Relaxed surfaces of Cd2GeO4 (Pna21)

Miller indices refer to the conventional cell with roughly a = 6.8 Å, b = 9.3 Å, c = 5.8 Å. A slab's termination, or an adsorbate's site, needn't be the most stable one. Unless it was free, the lattice is the bulk crystal's, which may come from another functional.

A (010) slab (16 Cd, 8 Ge and 32 O atoms), relaxed in r2SCAN with the first 32 atoms held:
56
Lattice="5.8452 0 0 0 6.7076 0 0 0 33.4081" pbc="T T F"
O 5.336 6.182 11.879
O 2.876 3.296 12.036
O 5.799 3.412 11.994
O 2.414 0.525 12.151
Cd 0.149 1.397 12.729
Ge 5.735 4.846 12.966
O 1.321 5.043 13.992
O 4.46 4.873 14.215
Cd 2.89 3.275 14.293
Cd 2.89 6.628 14.426
O 4.46 1.519 14.504
O 1.321 1.689 14.727
Ge 5.735 1.492 15.753
Cd 0.149 4.751 15.99
O 2.414 3.879 16.568
O 5.799 0.058 16.725
O 2.876 6.649 16.683
O 5.336 2.829 16.84
Cd 3.072 1.957 17.418
Ge 2.812 5.215 17.655
O 4.243 5.018 18.681
O 1.537 5.189 18.904
Cd 5.813 0.079 18.982
Cd 5.813 3.433 19.115
O 1.537 1.835 19.193
O 4.243 1.665 19.416
Ge 2.812 1.861 20.442
Cd 3.072 5.311 20.679
O 5.336 6.182 21.257
O 2.876 3.296 21.414
O 5.799 3.412 21.372
O 2.414 0.525 21.529
O 2.711 3.663 7.301
O 2.798 6.513 7.275
Cd 2.816 1.731 7.895
Ge 2.81 5.093 8.229
O 4.254 5.085 9.344
O 1.501 5.148 9.499
Cd 5.784 0.028 9.713
Cd 5.754 3.488 9.785
O 1.404 1.803 9.865
O 4.193 1.685 9.956
Ge 2.781 1.867 11.031
Cd 3.009 5.31 11.269
Cd 0.086 1.397 22.139
Ge 5.703 4.84 22.377
O 4.327 4.904 23.543
O 1.27 5.022 23.452
Cd 2.832 3.22 23.623
Cd 2.861 6.68 23.695
O 4.424 1.559 23.909
O 1.331 1.623 24.064
Ge 5.733 1.614 25.179
Cd 5.739 4.976 25.513
O 5.721 0.195 26.133
O 5.634 3.044 26.107

A (100) slab (16 Cd, 8 Ge and 32 O atoms), relaxed in r2SCAN with the first 22 atoms held:
56
Lattice="5.8452 0 0 0 9.3781 0 0 0 27.9533" pbc="T T F"
Cd 0.149 0.714 12.02
O 4.46 2.489 12.142
Ge 5.735 3.738 12.115
O 1.321 2.712 12.312
O 4.243 7.401 12.287
O 1.537 7.178 12.458
Ge 2.812 8.427 12.484
Cd 3.072 5.403 12.58
O 5.336 4.825 13.451
O 2.876 0.021 13.919
Cd 2.89 2.278 13.898
O 5.799 9.357 14.035
Cd 5.813 7.1 14.056
O 2.414 4.553 14.502
Cd 0.149 3.975 15.373
Ge 5.735 0.951 15.469
O 4.46 2.2 15.496
O 4.243 6.666 15.641
O 1.321 1.977 15.666
Ge 2.812 5.64 15.838
O 1.537 6.889 15.811
Cd 3.072 8.664 15.934
Cd 2.731 2.192 7.627
O 3.911 0.293 7.654
O 1.968 4.16 7.99
O 1.061 0.857 8.097
Cd 5.709 4.356 8.626
O 4.292 5.993 8.563
Ge 5.264 0.799 8.687
O 4.618 2.444 9.001
Cd 2.478 8.637 8.972
Ge 2.748 5.379 9.084
O 1.604 6.717 9.153
O 5.269 9.179 10.133
O 2.924 4.533 10.605
Cd 5.706 6.969 10.581
Cd 2.894 2.346 10.669
O 0.045 4.769 10.753
O 2.369 0.147 11.122
O 5.291 9.231 16.831
O 2.967 4.609 17.2
O 0.001 4.846 17.349
Cd 5.817 7.032 17.284
Cd 2.784 2.409 17.372
O 2.346 0.199 17.82
O 4.526 2.661 18.8
Ge 5.67 3.999 18.869
Cd 5.4 0.741 18.982
O 1.695 6.934 18.953
Cd 2.787 5.022 19.327
Ge 2.342 8.579 19.266
O 1.37 3.385 19.391
O 3.983 8.521 19.856
O 4.891 5.218 19.963
Cd 5.654 7.186 20.327
O 0.988 9.085 20.299

A (010) slab (24 Cd, 12 Ge and 48 O atoms), relaxed in r2SCAN with the first 36 atoms held:
84
Lattice="5.8452 0 0 0 6.7076 0 0 0 42.7861" pbc="T T F"
Ge 5.735 1.492 15.753
Cd 0.149 4.751 15.99
O 2.414 3.879 16.568
O 5.799 0.058 16.725
O 2.876 6.649 16.683
O 5.336 2.829 16.84
Cd 3.072 1.957 17.418
Ge 2.812 5.215 17.655
O 4.243 5.018 18.681
O 1.537 5.189 18.904
Cd 5.813 0.079 18.982
Cd 5.813 3.433 19.115
O 1.537 1.835 19.193
O 4.243 1.665 19.416
Ge 2.812 1.861 20.442
Cd 3.072 5.311 20.679
O 5.336 6.182 21.257
O 2.876 3.296 21.414
O 5.799 3.412 21.372
O 2.414 0.525 21.529
Cd 0.149 1.397 22.107
Ge 5.735 4.846 22.344
O 1.321 5.043 23.37
O 4.46 4.873 23.593
Cd 2.89 3.275 23.671
Cd 2.89 6.628 23.804
O 4.46 1.519 23.882
O 1.321 1.689 24.105
Ge 5.735 1.492 25.131
Cd 0.149 4.751 25.368
O 2.414 3.879 25.946
O 5.799 0.058 26.103
O 2.876 6.649 26.061
O 5.336 2.829 26.218
Cd 3.072 1.957 26.796
Ge 2.812 5.215 27.033
O 2.709 3.667 7.283
O 2.781 6.5 7.262
Cd 2.784 1.727 7.832
Ge 2.783 5.088 8.227
O 4.214 5.082 9.36
O 1.459 5.136 9.482
Cd 5.748 0.018 9.729
O 1.367 1.791 9.811
Cd 5.722 3.482 9.801
O 4.175 1.687 9.897
Ge 2.756 1.847 10.955
Cd 2.959 5.288 11.265
O 5.316 6.221 11.933
O 2.797 3.261 11.968
O 5.717 3.431 12.031
O 2.406 0.525 12.088
Cd 0.183 1.427 12.74
Ge 5.702 4.87 12.992
O 1.314 5.043 13.986
O 4.436 4.879 14.244
Cd 2.887 3.268 14.254
Cd 2.891 6.633 14.417
O 4.461 1.524 14.502
O 1.327 1.687 14.729
O 4.25 5.02 28.057
O 1.539 5.183 28.284
Cd 5.814 0.074 28.369
O 1.513 1.828 28.543
Cd 5.81 3.44 28.533
O 4.237 1.665 28.8
Ge 2.779 1.838 29.794
Cd 3.105 5.281 30.046
O 5.328 6.182 30.698
O 2.794 3.277 30.756
O 5.72 3.446 30.818
O 2.394 0.487 30.853
Cd 0.037 1.42 31.521
Ge 5.679 4.861 31.831
O 1.252 5.021 32.889
Cd 2.8 3.226 32.985
O 4.289 4.917 32.975
Cd 2.825 6.69 33.058
O 4.382 1.571 33.304
O 1.292 1.626 33.426
Ge 5.705 1.619 34.559
Cd 5.707 4.98 34.954
O 5.703 0.208 35.524
O 5.632 3.04 35.503
